Relaxed structures: CaIr on amorphous HfO2

The learned potential PET-MAD made the oxide and the electrode by melting and quenching. DFT then relaxed the atoms toward forces of 0.1 eV/Å.

A periodic stack of oxide and electrode (Ca21Hf42Ir21O84), relaxed in r2SCAN:
168
Lattice="10.5 0 0 0 10.5 0 0 0 24.6785" pbc="T T T"
O 0.313 2.852 0.037
Hf 7.931 5.365 0.127
O 9.219 0.138 0.228
O 2.856 3.629 0.165
O 1.165 6.024 0.446
Hf 6.224 2.811 0.649
Hf 5.075 10.305 0.671
Hf 5.449 6.986 0.797
O 1.016 8.566 0.789
O 3.679 5.937 0.881
O 3.867 8.575 0.88
O 6.549 8.848 0.966
O 9.095 8.193 1.318
O 4.442 1.657 1.373
O 9.515 5.261 1.448
O 1.639 0.696 1.487
Hf 9.563 3.262 1.716
Hf 10.267 9.977 1.787
O 7.048 6.239 1.888
Hf 0.119 6.932 2.013
O 5.139 3.965 2.132
Hf 3.143 4.333 2.2
O 9.921 1.46 2.584
O 6.873 2.074 2.564
O 1.106 3.426 2.605
O 5.25 10.175 2.689
Hf 7.465 8.236 2.823
O 1.961 7.688 2.933
O 8.391 10.053 2.891
O 5.271 7.627 3.039
Hf 3.628 8.913 3.149
Hf 6.826 4.428 3.277
Hf 1.561 1.497 3.512
Hf 5.009 1.566 3.533
O 0.642 5.695 3.596
O 3.265 2.791 3.745
O 9.161 7.358 3.699
O 8.753 3.531 3.751
O 3.51 5.393 3.827
O 0.616 10.042 3.845
Hf 8.269 1.231 3.95
O 3.265 0.312 4.023
O 5.626 3.446 4.627
O 6.919 5.959 4.626
Hf 2.089 6.649 4.701
Hf 0.103 4.145 4.77
O 7.111 8.556 4.791
O 6.482 0.856 4.92
O 3.536 8.055 4.943
O 0.596 2.24 5.065
Hf 5.452 7.333 5.397
Hf 3.889 4.034 5.51
O 8.982 0.41 5.638
Hf 8.499 6.938 5.587
O 1.818 4.795 5.806
Hf 0.199 9.631 5.78
O 0.792 7.673 5.869
O 9.544 5.259 6.066
O 4.441 5.782 6.32
O 5.129 9.345 6.383
Hf 7.202 9.984 6.472
O 3.948 2.365 6.704
O 9.027 8.626 6.674
O 1.784 10.288 6.81
Hf 3.813 0.3 6.987
O 6.808 7.299 6.967
Ca 0.8 6.018 7.666
Ca 4.609 7.746 8.656
Ca 8.138 7.881 8.787
Ca 4.907 2.767 8.871
Ca 9.014 2.821 8.881
Ir 6.924 0.289 8.999
Ca 1.452 10 9.111
Ir 4.473 0.152 9.467
Ir 9.089 0.08 10.158
Ir 9.971 5.807 10.153
Ir 1.771 6.988 10.271
Ir 10.204 8.405 10.542
Ir 2.829 1.353 10.939
Ir 0.298 1.672 11.014
Ca 2.176 4.198 10.965
Ir 3.993 6.591 11.196
Ca 6.934 5.324 11.364
Ir 9.742 3.84 11.612
Ca 7.616 1.849 12.055
Ca 6.588 8.837 12.232
Ca 2.718 9.054 12.307
Ca 10.326 6.692 12.825
Ca 10.091 10.408 13.205
Ir 1.575 2.155 13.268
Ca 4.498 1.99 13.359
Ir 4.765 6.478 13.488
Ir 8.621 4.397 13.762
Ir 7.304 6.547 14.04
Ir 6.154 4.297 14.417
Ca 2.585 4.752 14.592
Ir 7.599 10.457 14.585
Ir 8.727 8.323 14.822
Ir 7.837 2.294 14.879
Ir 3.255 7.866 14.904
Ir 0.793 8.293 14.94
Ir 10.482 2.977 14.998
Ca 1.976 0.449 15.656
Ca 9.808 5.926 16.179
Ca 5.463 9.603 16.178
Ca 5.351 6.271 16.408
Ca 6.487 3.125 17.16
Ca 9.217 9.608 17.258
Hf 0.52 2.959 17.513
O 2.201 1.72 17.589
O 6.41 8.442 18.014
O 0.484 4.941 18.076
O 9.315 7.366 18.131
O 6.637 5.245 18.187
O 4.96 0.323 18.303
O 9.449 2.24 18.552
O 4.762 3.224 18.943
Hf 7.428 6.954 18.904
Hf 3.58 1.589 19.047
O 8.207 10.254 19.341
Hf 0.164 6.407 19.419
Hf 6.104 9.764 19.603
O 1.912 2.872 19.906
O 2.296 6.474 19.984
O 2.343 10.37 20.043
Hf 5.832 4.51 20.122
O 8.796 6.005 20.123
Hf 8.559 1.608 20.189
O 5.732 6.503 20.169
O 7.529 3.44 20.273
O 0.422 8.28 20.321
O 7.435 8.294 20.646
O 10.323 0.543 20.681
Hf 2.569 8.47 20.713
O 4.664 8.787 20.744
O 6.427 0.958 20.767
Hf 2.29 4.609 20.921
Hf 9.297 9.236 21.081
O 3.769 1.453 21.228
O 0.333 5.084 21.162
Hf 1.58 1.361 21.289
O 4.261 4.537 21.463
Hf 8.749 4.645 21.546
O 9.446 2.715 21.827
O 6.928 5.355 22.042
Hf 6.038 7.394 22.047
O 8.453 0.228 22.401
Hf 5.29 0.97 22.466
O 1.894 3.175 22.492
O 2.292 8.43 22.613
O 9.201 8.312 22.803
O 2.399 5.652 22.921
O 6.104 9.342 22.949
O 0.95 0.872 23.206
O 5.203 2.809 23.377
O 9.451 5.139 23.411
O 4.606 6.848 23.419
Hf 9.481 1.577 23.515
Hf 4.219 4.675 23.526
Hf 0.868 4.59 23.723
O 3.742 0.419 23.821
O 7.141 7.128 23.994
Hf 7.929 9.21 24.022
O 6.507 0.862 24.418
Hf 2.438 7.521 24.387
Hf 2.298 1.646 24.566
O 8.268 2.975 24.622
O 5.957 4.859 24.602

A periodic stack of oxide and electrode (Ca21Hf42Ir21O84), relaxed in r2SCAN:
168
Lattice="10.5 0 0 0 10.5 0 0 0 24.2112" pbc="T T T"
Hf 1.442 0.498 0.098
Hf 1.071 4.047 0.105
O 8.741 0.63 0.262
Hf 7.601 4.054 0.302
O 3.182 7.6 0.421
O 7.359 9.03 0.384
O 0.679 9.144 0.406
Hf 4.749 5.96 0.621
O 6.94 5.812 0.915
O 9.394 7.568 1.036
O 5.622 1.262 1.116
Hf 4.089 2.846 1.124
Hf 1.069 7.419 1.342
O 2.756 10.484 1.612
O 2.218 3.404 1.72
Hf 4.32 9.241 1.715
O 7.56 2.848 1.826
O 10.259 3.689 1.785
Hf 7.512 7.581 1.777
O 5.379 7.498 1.859
O 0.545 0.839 1.988
Hf 9.317 1.796 2.066
O 4.61 4.635 2.088
O 0.947 6.049 2.819
O 2.823 8.283 2.955
O 8.146 0.499 3.074
O 4.419 2.358 3.143
O 0.274 8.473 3.122
Hf 6.321 1.484 3.196
O 5.161 10.12 3.275
Hf 1.009 4.027 3.416
Hf 1.447 10.11 3.355
O 7.404 8.442 3.583
O 8.258 6.023 3.841
O 9.468 2.665 4.036
Hf 4.728 4.17 4.116
O 2.81 4.935 4.163
O 6.652 3.374 4.273
Hf 3.118 6.951 4.435
Hf 10.275 6.957 4.435
O 1.486 2.386 4.538
O 5.198 6.129 4.621
O 10.354 0.048 4.654
O 2.881 0.105 4.705
O 10.355 4.948 4.917
Hf 8.268 9.932 4.921
Hf 8.38 4.226 5.003
O 6.552 0.666 5.051
Hf 6.997 7.061 5.155
Hf 4.892 9.882 5.356
O 1.462 7.208 5.498
O 8.995 8.022 5.59
Hf 10.277 1.745 5.768
O 3.945 8.153 5.778
Hf 2.925 1.821 5.883
O 4.161 3.382 5.91
O 6.609 8.838 6.106
O 7.419 5.495 6.386
O 9.016 3.148 6.648
O 8.809 0.488 6.683
O 4.263 0.581 6.78
O 1.335 1.853 7.078
Ca 5.193 4.66 7.551
Ca 2.364 7.932 7.62
Hf 8.137 2.003 8.266
Ca 7.584 9.082 8.306
Ca 8.447 5.398 8.85
Ca 4.569 0.842 8.957
Ca 1.202 3.224 8.998
Ir 4.513 7.663 9.651
Ir 6.451 3.179 9.786
Ir 2.709 5.746 10.044
Ir 3.797 3.249 10.228
Ir 5.25 5.385 10.196
Ir 0.973 7.631 10.209
Ir 9.093 2.847 10.421
Ir 7.287 0.718 10.461
Ir 7.035 7.452 10.534
Ir 2.76 9.359 10.54
Ca 10.252 10.45 10.722
Ir 5.454 9.632 10.915
Ir 0.318 5.281 11.109
Ir 2.506 1.386 11.29
Ir 9.267 7.306 11.487
Ir 0.562 2.902 11.955
Ca 7.523 4.981 12.127
Ca 5.253 2.036 12.545
Ca 4.676 7.164 12.458
Ca 2.864 4.344 12.703
Ir 3.693 10.157 12.822
Ca 1.474 8.255 12.964
Ca 6.995 9.347 13.19
Ca 8.919 1.797 13.43
Ir 1.475 1.056 13.651
Ir 9.126 7.846 13.932
Ir 5.305 4.882 14.22
Ca 10.294 5.284 14.177
Ir 7.11 6.594 14.594
Ir 10.292 9.968 14.583
Ca 2.977 10.26 15.711
Ca 4.056 6.854 15.793
Ca 7.27 4.16 16.115
Ca 3.652 3.356 16.396
Ca 0.016 1.913 16.746
Ca 7.047 8.61 16.708
O 2.063 7.904 16.828
Hf 0.176 8.828 16.804
O 3.983 1.101 17.382
O 1.18 0.013 17.552
O 3.567 5.431 17.576
O 5.614 3.453 17.67
O 5.512 7.35 18.045
O 8.906 8.842 18.085
O 1.753 2.747 18.171
Hf 2.08 6.624 18.431
O 9.741 3.396 18.504
Hf 5.742 1.563 18.629
Hf 5.361 5.395 18.562
Hf 2.484 0.962 18.747
O 7.55 5.358 18.676
O 6.053 9.93 18.665
O 7.799 1.304 19.044
Hf 9.185 6.857 18.975
Hf 4.561 8.682 19.334
O 0.552 7.6 19.53
O 2.721 9.553 19.746
Hf 8.252 3.689 19.781
Hf 8.196 9.947 19.776
O 4.273 1.207 19.94
Hf 0.796 3.515 19.873
O 2.124 5.064 19.863
O 6.333 2.985 20.081
O 10.102 10.14 20.137
O 7.761 7.857 20.168
O 9.666 5.338 20.381
O 4.989 5.655 20.484
O 1.751 1.8 20.616
O 9.58 2.762 21.039
Hf 1.025 9.082 21.025
O 5.213 8.456 21.172
Hf 6.649 6.758 21.559
O 3.905 3.413 21.675
O 7.288 4.797 21.703
O 2.558 7.278 21.692
Hf 3.395 1.414 21.815
Hf 2.99 5.283 21.756
Hf 5.886 3.257 22.007
O 8.001 10.326 22.035
O 1.125 4.467 22.11
O 10.436 7.876 22.231
O 5.369 1.268 22.361
Hf 9.904 5.888 22.396
O 2.614 10.026 22.46
Hf 9.346 1.487 22.553
O 0.118 10.407 22.639
O 8.191 7.089 22.782
Hf 3.849 8.368 22.793
O 5.136 6.663 22.959
O 7.497 2.387 23.116
O 9.342 4.407 23.624
Hf 9.277 8.933 23.651
Hf 6.616 0.366 23.783
O 2.98 1.881 23.804
O 0.33 2.178 23.788
O 3.108 4.863 23.884
O 5.55 3.918 24.001
O 4.948 9.59 23.989
O 0.704 6.052 24.128

A periodic stack of oxide and electrode (Ca21Hf42Ir21O84), relaxed in r2SCAN:
168
Lattice="10.5 0 0 0 10.5 0 0 0 24.7584" pbc="T T T"
Hf 8.442 4.857 0.022
Hf 8.779 9.126 0.07
Hf 3.401 9.176 0.159
Hf 5.726 6.925 0.351
O 2.018 0.268 0.75
O 4.663 3.253 0.835
O 6.987 8.669 0.941
O 4.588 0.336 1.02
O 1.642 5.392 0.969
O 9.838 7.594 0.963
O 7.07 1.251 1.23
O 1.777 8.172 1.344
O 7.122 5.633 1.441
O 4.374 5.597 1.462
O 10.482 2.103 1.729
O 9.438 4.627 1.735
O 4.563 8.26 1.705
O 9.178 9.921 2.01
O 2.515 2.667 2.183
Hf 0.848 3.961 2.222
Hf 3.055 6.887 2.391
Hf 6.026 9.868 2.373
Hf 8.693 1.43 2.558
Hf 2.703 0.725 2.716
Hf 4.283 3.868 2.695
Hf 10.484 8.309 2.769
O 2.646 4.904 3.284
Hf 7.934 5.148 3.267
O 1.305 9.896 3.275
O 4.247 10.168 3.546
O 5.845 4.784 3.638
O 9.171 6.801 3.602
O 6.881 0.848 3.729
O 8.387 3.191 3.741
O 1.376 7.04 3.679
O 6.596 8.842 4.031
O 0.213 4.258 4.08
O 4.176 7.099 4.169
O 9.507 0.84 4.291
O 4.381 2.543 4.268
O 2.021 1.42 4.626
O 9.896 8.91 4.823
Hf 1.559 5.481 5.048
O 7.431 5.983 5.237
Hf 4.604 8.858 5.183
Hf 7.896 10.129 5.205
Hf 0.975 10.26 5.274
Hf 9.836 2.671 5.431
Hf 5.927 1.904 5.538
Hf 5.391 5.659 5.475
Hf 9.066 7.134 5.637
O 3.392 4.824 5.818
Hf 2.942 2.768 5.881
O 2.67 9.306 5.952
O 5.922 10.296 6.067
O 7.871 1.612 6.171
O 1.111 3.634 6.214
O 5.979 3.847 6.281
O 0.363 6.461 6.334
O 0.11 1.019 6.561
O 5.187 7.439 6.554
O 8.102 8.609 6.582
O 4.332 1.784 6.828
Ca 7.632 3.645 7.829
Ca 6.425 8.813 8.117
Ca 0.525 4.78 8.165
Ca 2.459 8.584 8.201
Ca 9.858 0.83 8.762
Ca 4.453 1.836 9.071
Ir 1.674 2.349 9.913
Ir 6.836 0.249 10.196
Ca 3.733 5.222 10.314
Ir 1.966 10.45 10.341
Ir 7.632 2.616 10.407
Ir 9.802 3.822 10.405
Ir 0.165 8.653 10.39
Ir 4.542 9.886 10.455
Ir 0.608 6.236 10.845
Ca 8.126 6.194 11.043
Ir 2.788 8.075 10.993
Ir 8.473 9.257 11.124
Ir 5.959 3.841 11.648
Ir 1.521 4.035 11.729
Ca 10.178 1.45 12.174
Ca 3.473 1.671 12.286
Ca 5.442 7.949 12.354
Ir 2.471 6.321 12.685
Ca 6.779 1.019 12.863
Ca 0.714 8.707 13.181
Ir 4.082 4.58 13.273
Ca 9.832 4.971 13.546
Ir 8.248 8.894 13.545
Ir 6.575 4.464 13.973
Ir 1.979 3.301 14.117
Ir 7.474 6.708 14.297
Ir 9.162 0.265 14.801
Ir 7.795 2.593 14.897
Ir 10.327 2.556 14.972
Ca 4.789 6.509 15.436
Ca 4.693 3.082 15.883
Ca 9.186 8.048 16.327
Ca 6.811 0.257 16.452
Ca 1.545 4.378 16.729
Ca 7.975 4.618 16.756
Ca 9.879 1.389 17.436
O 1.649 0.856 17.729
O 5.199 1.465 17.836
O 0.381 8.058 17.885
O 3.242 3.432 18.129
O 7.127 8.646 18.548
O 3.566 9.663 18.481
O 7.814 0.827 18.606
Hf 3.339 1.494 18.631
Hf 1.473 9.562 18.61
O 9.083 5.748 18.736
O 7.342 3.616 18.792
O 1.969 5.825 18.791
Hf 3.866 5.23 18.938
O 10.146 2.795 19.217
O 5.126 6.947 19.19
O 10.225 10.408 19.342
Hf 7.201 6.779 19.423
Hf 5.157 8.931 19.438
Hf 6.379 1.967 19.487
Hf 0.328 6.748 19.504
Hf 8.296 9.834 19.945
Hf 8.838 4.088 20.069
O 2.139 0.542 20.298
O 9.056 7.864 20.35
O 4.372 1.871 20.381
O 1.434 8.344 20.376
O 6.306 10.479 20.469
O 4.895 4.612 20.561
Hf 0.235 1.511 20.659
O 10.388 5.429 21.019
O 7.569 5.553 21.149
O 1.679 3.057 21.222
O 4.174 8.929 21.174
O 7.138 2.849 21.282
O 8.964 0.618 21.412
O 9.626 3.022 21.687
Hf 2.342 9.497 21.795
Hf 3.176 1.994 22.069
Hf 5.974 4.417 22.157
Hf 8.635 7.175 22.329
Hf 5.838 9.565 22.401
O 1.232 0.767 22.599
Hf 0.615 4.224 22.631
Hf 8.374 1.902 22.937
O 3.824 0.219 22.971
O 4.602 3.048 23.008
O 7.685 8.896 22.955
O 2.01 5.612 23.128
O 6.594 0.832 23.196
O 10.061 8.207 23.323
O 2.127 8.501 23.466
O 5.026 5.583 23.603
O 9.883 5.688 23.582
O 7.431 6.404 23.809
O 2.038 3.023 23.876
O 7.205 3.427 23.913
O 5.032 8.46 23.861
O 9.88 3.126 24.065
O 9.4 0.539 24.218
Hf 3.389 4.773 24.444
Hf 1.012 7.039 24.417
Hf 0.723 1.474 24.566
Hf 5.602 1.756 24.72
